Relaxed structures: F-43m GaSb(110) on Fm-3m NaBr(100)

2 cells of GaSb(110) on 3 of NaBr(100), with [1-10] along [011]; the film is strained by +2.2% and −3.6% in the plane and −0.1% along its normal. The learned potential PET-MAD placed the film on the substrate, for up to three pairs of terminations. DFT then relaxed up to 6 Å on each side of the interface, with the rest of the substrate held and the rest of the film rigid, and the same atoms of each slab alone.

The interface (21 Br, 22 Ga, 21 Na and 22 Sb atoms), relaxed in r2SCAN+rVV10:
86
Lattice="4.165 0 0 0 12.4949 0 0 0 56" pbc="T T F"
Br 2.084 2.077 6.549
Br 2.084 6.242 6.549
Br 2.084 10.407 6.549
Na 0.003 4.162 6.678
Na 0.003 8.327 6.678
Na 0.003 12.492 6.678
Na 2.091 2.085 9.54
Na 2.091 6.25 9.54
Na 2.091 10.415 9.54
Br 0 4.162 9.577
Br 0 8.327 9.577
Br 0 12.492 9.577
Na 0 0 12.51
Br 2.083 2.083 12.51
Na 0 4.165 12.51
Br 2.083 6.247 12.51
Na 0 8.33 12.51
Br 2.083 10.412 12.51
Br 0 0 15.455
Na 2.083 2.083 15.455
Br 0 4.165 15.455
Na 2.083 6.247 15.455
Br 0 8.33 15.455
Na 2.083 10.412 15.455
Na 0 0 18.4
Br 2.083 2.083 18.4
Na 0 4.165 18.4
Br 2.083 6.247 18.4
Na 0 8.33 18.4
Br 2.083 10.412 18.4
Br 0.001 0.004 21.272
Na 2.083 10.404 21.328
Na 2.082 2.073 21.356
Br 0 4.211 21.385
Na 2.083 6.266 21.41
Br 0.001 8.287 21.419
Na 0.002 0.014 24.171
Br 2.084 10.467 24.192
Br 2.084 2.034 24.261
Na 0.002 4.109 24.278
Na 0.001 8.378 24.449
Br 2.084 6.262 24.793
Sb 0.004 3.777 27.438
Sb 0.004 9.978 27.419
Ga 2.086 5.213 27.987
Ga 2.087 11.336 28.155
Ga 0.003 2.462 29.726
Sb 2.086 0.851 29.825
Sb 2.086 7.108 29.801
Ga 0.003 8.709 29.76
Sb 0.003 3.947 31.936
Ga 2.085 5.549 31.956
Sb 0.003 10.204 31.952
Ga 2.086 11.796 31.979
Sb 2.086 0.842 34.116
Ga 0.005 2.435 34.116
Sb 2.086 7.09 34.116
Ga 0.005 8.682 34.116
Sb 0.004 3.966 36.273
Ga 2.087 5.558 36.273
Sb 0.004 10.213 36.273
Ga 2.087 11.806 36.273
Sb 2.086 0.842 38.431
Ga 0.005 2.435 38.431
Sb 2.086 7.09 38.431
Ga 0.005 8.682 38.431
Sb 0.004 3.966 40.588
Ga 2.087 5.558 40.588
Sb 0.004 10.213 40.588
Ga 2.087 11.806 40.588
Sb 2.086 0.842 42.745
Ga 0.005 2.435 42.746
Sb 2.086 7.09 42.745
Ga 0.005 8.682 42.746
Sb 0.006 3.943 44.922
Ga 2.089 5.544 44.885
Sb 0.006 10.19 44.922
Ga 2.089 11.792 44.885
Sb 2.087 0.858 47.022
Sb 2.087 7.106 47.022
Ga 0.007 2.469 47.159
Ga 0.007 8.716 47.159
Ga 2.083 5.095 48.684
Ga 2.083 11.342 48.684
Sb 0 3.766 49.49
Sb 0 10.014 49.49

The strained slab of F-43m GaSb(110) alone (22 Ga and 22 Sb atoms), relaxed in r2SCAN+rVV10:
44
Lattice="4.165 0 0 0 12.4949 0 0 0 35.84" pbc="T T F"
Sb 0.003 3.747 6.859
Sb 0.004 9.994 6.859
Ga 2.086 5.079 7.657
Ga 2.087 11.326 7.657
Ga 0.006 2.452 9.197
Ga 0.006 8.7 9.197
Sb 2.088 0.847 9.319
Sb 2.088 7.095 9.319
Sb 0.006 3.929 11.423
Sb 0.006 10.176 11.423
Ga 2.088 5.528 11.467
Ga 2.088 11.776 11.467
Sb 2.087 0.825 13.605
Ga 0.006 2.418 13.605
Sb 2.087 7.073 13.605
Ga 0.006 8.665 13.605
Sb 0.005 3.949 15.763
Ga 2.088 5.542 15.763
Sb 0.005 10.197 15.763
Ga 2.088 11.789 15.763
Sb 2.087 0.825 17.92
Ga 0.006 2.418 17.92
Sb 2.087 7.073 17.92
Ga 0.006 8.665 17.92
Sb 0.005 3.949 20.078
Ga 2.088 5.542 20.078
Sb 0.005 10.197 20.078
Ga 2.088 11.789 20.078
Sb 2.087 0.825 22.235
Ga 0.006 2.418 22.235
Sb 2.087 7.073 22.235
Ga 0.006 8.665 22.235
Sb 0.007 3.926 24.412
Ga 2.09 5.527 24.375
Sb 0.007 10.173 24.412
Ga 2.09 11.775 24.375
Sb 2.087 0.842 26.512
Sb 2.087 7.089 26.512
Ga 0.008 2.452 26.648
Ga 0.008 8.699 26.648
Ga 2.084 5.078 28.174
Ga 2.084 11.325 28.174
Sb 0.001 3.749 28.98
Sb 0.001 9.997 28.98
